Relaxed structures from a DFT study of CH3 adsorbed on bare anatase TiO2(101)

They can include metastable forms and reference structures, such as a clean host or a free molecule. Learned potentials proposed many of the starting structures, and made any amorphous part.

A slab (CH3O96Ti48, net moment 1 μB), relaxed in r2SCAN+rVV10 with the first 36 atoms held:
148
Lattice="11.3252 0 0 0 10.2475 0 0 0 30" pbc="T T F"
O 3.773 1.525 5
O 7.548 1.525 5
O 11.323 1.525 5
O 1.885 6.649 5
O 5.661 6.649 5
O 9.436 6.649 5
O 1.886 3.627 5.66
O 5.661 3.627 5.66
O 9.436 3.627 5.66
O 3.773 8.751 5.66
O 7.548 8.751 5.66
O 11.323 8.751 5.66
Ti 3.774 3.12 5.878
Ti 7.549 3.12 5.878
Ti 11.324 3.12 5.878
Ti 1.886 8.243 5.878
Ti 5.661 8.243 5.878
Ti 9.436 8.243 5.878
Ti 3.773 0.345 6.408
Ti 7.548 0.345 6.408
Ti 11.323 0.345 6.408
O 3.773 5.083 6.402
O 7.548 5.083 6.402
O 11.323 5.083 6.402
Ti 1.885 5.469 6.408
Ti 5.66 5.469 6.408
Ti 9.435 5.469 6.408
O 1.886 10.207 6.402
O 5.661 10.207 6.402
O 9.436 10.207 6.402
O 3.773 2.171 7.378
O 7.549 2.171 7.378
O 11.324 2.171 7.378
O 1.886 7.295 7.378
O 5.661 7.295 7.378
O 9.436 7.295 7.378
O 1.885 5.037 8.451
O 5.66 5.038 8.452
O 9.435 5.038 8.453
O 3.775 10.162 8.452
O 7.548 10.162 8.452
O 11.323 10.162 8.451
Ti 3.778 1.663 9.318
Ti 7.548 1.662 9.319
Ti 11.318 1.663 9.318
Ti 1.887 6.797 9.306
Ti 5.663 6.787 9.318
Ti 9.435 6.787 9.318
O 1.886 2.061 9.379
O 5.661 2.059 9.381
O 9.436 2.06 9.381
O 0 7.182 9.382
O 3.773 7.182 9.383
O 7.549 7.183 9.384
O 3.773 3.562 9.937
O 7.548 3.563 9.938
O 11.323 3.562 9.938
O 1.887 8.686 9.932
O 5.661 8.687 9.936
O 9.437 8.687 9.935
Ti 1.886 3.933 9.977
Ti 5.662 3.944 9.99
Ti 9.434 3.944 9.991
Ti 3.776 9.067 9.989
Ti 7.549 9.067 9.991
Ti 11.322 9.066 9.987
O 1.887 5.725 10.848
O 3.772 0.602 10.852
O 7.549 0.601 10.852
O 11.323 0.6 10.851
O 5.663 5.723 10.853
O 9.438 5.724 10.853
O 1.887 3.513 11.964
O 5.658 3.511 11.964
O 9.434 3.512 11.963
O 0 8.636 11.958
O 3.774 8.638 11.96
O 7.549 8.638 11.961
Ti 1.889 5.33 12.747
Ti 3.787 0.171 12.8
Ti 7.548 0.171 12.803
Ti 11.307 0.17 12.798
Ti 5.665 5.298 12.799
Ti 9.437 5.297 12.8
O 5.661 0.549 12.878
O 9.434 0.547 12.88
O 1.885 0.553 12.881
O 0.003 5.668 12.884
O 3.774 5.671 12.88
O 7.55 5.665 12.89
O 3.771 2.049 13.447
O 7.548 2.054 13.434
O 11.321 2.053 13.428
O 1.889 7.18 13.426
O 5.664 7.178 13.424
O 9.438 7.178 13.423
Ti 1.883 2.42 13.451
Ti 5.663 2.455 13.485
Ti 9.431 2.457 13.485
Ti 3.781 7.574 13.477
Ti 7.551 7.574 13.481
Ti 11.321 7.574 13.476
O 1.898 4.212 14.372
O 5.654 4.194 14.372
O 9.446 4.193 14.37
O 3.782 9.319 14.362
O 7.549 9.318 14.364
O 11.317 9.318 14.36
O 5.668 1.938 15.438
O 9.439 1.937 15.438
O 1.85 1.961 15.449
O 3.791 7.064 15.432
O 7.553 7.064 15.433
O 11.315 7.062 15.431
Ti 1.899 3.866 16.222
Ti 5.679 3.772 16.37
Ti 9.443 3.769 16.375
O 0.016 4.141 16.439
O 3.77 4.141 16.448
O 7.554 4.146 16.427
Ti 3.804 8.895 16.368
Ti 7.551 8.893 16.375
Ti 11.295 8.885 16.366
O 1.888 9.304 16.373
O 5.662 9.276 16.418
O 9.44 9.273 16.417
Ti 1.875 0.916 16.869
Ti 5.67 1.004 16.94
Ti 9.43 1.005 16.943
Ti 3.797 6.132 16.937
Ti 7.556 6.126 16.935
Ti 11.313 6.125 16.936
O 7.551 0.491 17.144
O 1.893 5.61 17.125
O 5.666 5.616 17.142
O 9.443 5.616 17.142
O 0.008 0.488 17.155
O 3.765 0.492 17.154
O 5.659 2.591 17.814
O 9.447 2.591 17.814
O 0.013 7.719 17.803
O 3.766 7.724 17.804
O 7.552 7.719 17.805
O 1.942 2.564 17.879
C 2.491 2.939 19.137
H 3.579 3.012 19.056
H 2.073 3.902 19.44
H 2.229 2.191 19.887

A slab (CH3O96Ti48, net moment 1 μB), relaxed in r2SCAN+rVV10 with the first 36 atoms held:
148
Lattice="11.3252 0 0 0 10.2475 0 0 0 30" pbc="T T F"
O 3.773 1.525 5
O 7.548 1.525 5
O 11.323 1.525 5
O 1.885 6.649 5
O 5.661 6.649 5
O 9.436 6.649 5
O 1.886 3.627 5.66
O 5.661 3.627 5.66
O 9.436 3.627 5.66
O 3.773 8.751 5.66
O 7.548 8.751 5.66
O 11.323 8.751 5.66
Ti 3.774 3.12 5.878
Ti 7.549 3.12 5.878
Ti 11.324 3.12 5.878
Ti 1.886 8.243 5.878
Ti 5.661 8.243 5.878
Ti 9.436 8.243 5.878
Ti 3.773 0.345 6.408
Ti 7.548 0.345 6.408
Ti 11.323 0.345 6.408
O 3.773 5.083 6.402
O 7.548 5.083 6.402
O 11.323 5.083 6.402
Ti 1.885 5.469 6.408
Ti 5.66 5.469 6.408
Ti 9.435 5.469 6.408
O 1.886 10.207 6.402
O 5.661 10.207 6.402
O 9.436 10.207 6.402
O 3.773 2.171 7.378
O 7.549 2.171 7.378
O 11.324 2.171 7.378
O 1.886 7.295 7.378
O 5.661 7.295 7.378
O 9.436 7.295 7.378
O 1.886 5.037 8.451
O 5.661 5.038 8.453
O 9.436 5.038 8.453
O 3.774 10.162 8.451
O 7.548 10.162 8.452
O 11.322 10.162 8.452
Ti 3.779 1.663 9.317
Ti 7.549 1.662 9.319
Ti 11.319 1.663 9.318
Ti 1.885 6.797 9.305
Ti 5.662 6.787 9.318
Ti 9.434 6.787 9.318
O 1.886 2.061 9.379
O 5.662 2.06 9.381
O 9.436 2.06 9.381
O 3.772 7.182 9.382
O 7.548 7.183 9.384
O 11.324 7.183 9.383
O 3.774 3.562 9.939
O 7.549 3.563 9.938
O 11.324 3.563 9.937
O 1.885 8.687 9.933
O 5.66 8.687 9.935
O 9.436 8.687 9.936
Ti 1.886 3.933 9.977
Ti 5.663 3.945 9.991
Ti 9.435 3.944 9.991
Ti 3.775 9.067 9.987
Ti 7.548 9.068 9.991
Ti 11.321 9.067 9.989
O 1.885 5.726 10.848
O 0 0.602 10.853
O 3.774 0.601 10.851
O 7.549 0.602 10.852
O 5.66 5.724 10.853
O 9.434 5.723 10.853
O 1.885 3.513 11.964
O 5.664 3.513 11.963
O 9.439 3.512 11.965
O 3.772 8.637 11.958
O 7.548 8.639 11.961
O 11.323 8.639 11.96
Ti 1.883 5.331 12.747
Ti 3.791 0.171 12.798
Ti 7.549 0.172 12.803
Ti 11.31 0.172 12.8
Ti 5.661 5.298 12.8
Ti 9.432 5.299 12.799
O 5.663 0.548 12.88
O 1.887 0.554 12.881
O 9.437 0.55 12.878
O 3.769 5.669 12.883
O 7.547 5.666 12.89
O 11.323 5.672 12.88
O 0.001 2.05 13.447
O 3.776 2.054 13.428
O 7.55 2.054 13.434
O 1.884 7.181 13.426
O 5.66 7.179 13.423
O 9.434 7.179 13.424
Ti 1.89 2.421 13.451
Ti 5.666 2.458 13.485
Ti 9.434 2.456 13.485
Ti 3.777 7.575 13.476
Ti 7.547 7.575 13.481
Ti 11.317 7.575 13.478
O 1.874 4.213 14.372
O 5.652 4.194 14.37
O 9.443 4.195 14.372
O 3.781 9.319 14.36
O 7.549 9.319 14.364
O 11.316 9.32 14.362
O 5.659 1.938 15.438
O 9.429 1.939 15.438
O 1.922 1.963 15.449
O 3.783 7.063 15.431
O 7.545 7.065 15.433
O 11.306 7.065 15.432
Ti 1.874 3.867 16.221
Ti 5.656 3.77 16.375
Ti 9.419 3.773 16.37
O 0.003 4.143 16.448
O 3.757 4.143 16.439
O 7.544 4.148 16.427
Ti 3.803 8.887 16.366
Ti 7.547 8.894 16.375
Ti 11.294 8.896 16.368
O 1.885 9.306 16.372
O 5.657 9.275 16.417
O 9.436 9.277 16.418
Ti 1.897 0.918 16.87
Ti 5.668 1.007 16.943
Ti 9.428 1.006 16.941
Ti 3.785 6.127 16.936
Ti 7.543 6.127 16.935
Ti 11.301 6.134 16.937
O 7.547 0.493 17.145
O 1.88 5.612 17.125
O 5.655 5.617 17.142
O 9.432 5.618 17.143
O 0.008 0.493 17.154
O 3.764 0.489 17.156
O 5.651 2.593 17.814
O 9.44 2.593 17.815
O 0.007 7.726 17.804
O 3.76 7.721 17.803
O 7.546 7.72 17.805
O 1.833 2.567 17.878
H 0.212 3.048 19.063
C 1.298 2.951 19.14
H 1.74 3.902 19.445
H 1.545 2.193 19.887
